Relaxed structures from a DFT study of gaseous CH2FCH2; name: 2-fluoroethyl radical

They can include metastable forms and fragments. An ion may have rearranged or come apart. Learned potentials proposed many of the starting structures.

The neutral form of the molecule with SMILES [CH2]CF (2 C, 1 F and 4 H atoms, doublet), relaxed in ωB97X-D3(BJ):
7
pbc="F F F"
C 0.873 -0.01 -0.097
C -0.589 -0.037 0.117
F -1.169 1.17 -0.276
H 1.282 0.554 -0.924
H 1.521 -0.648 0.489
H -0.842 -0.204 1.17
H -1.077 -0.824 -0.478

The cation of the molecule with SMILES [CH2]CF (2 C, 1 F and 4 H atoms, charge +1, singlet), relaxed in ωB97X-D3(BJ):
7
pbc="F F F"
C 0.387 -0.449 -0.244
C -0.46 0.572 0.291
F -0.764 1.585 -0.382
H 0.765 -0.236 -1.242
H 1.185 -0.639 0.495
H -0.906 0.551 1.291
H -0.206 -1.384 -0.209

The anion of the molecule with SMILES [CH2]CF (2 C, 1 F and 4 H atoms, charge -1, singlet), relaxed in ωB97X-D3(BJ):
7
pbc="F F F"
C 0.31 -0.979 0.237
C -0.254 0.223 0.32
F -0.162 2.272 -1.688
H 0.871 -1.271 -0.649
H 0.242 -1.72 1.033
H -0.808 0.476 1.227
H -0.199 0.998 -0.48

The neutral form of the molecule with SMILES [CH]CF (2 C, 1 F and 3 H atoms, triplet), relaxed in ωB97X-D3(BJ):
6
pbc="F F F"
C 0.994 0.201 0.364
C -0.383 -0.171 0.047
F -1.187 0.961 -0.164
H 1.84 0.52 -0.232
H -0.838 -0.744 0.861
H -0.427 -0.768 -0.875

The anion of the molecule with SMILES [CH]CF (2 C, 1 F and 3 H atoms, charge -1, doublet), relaxed in ωB97X-D3(BJ):
6
pbc="F F F"
C 1.222 -0.449 0.118
C 0.167 0.265 0.394
F -2.161 0.2 -0.892
H 1.438 -1.198 -0.64
H 0.184 0.979 1.224
H -0.85 0.203 -0.204
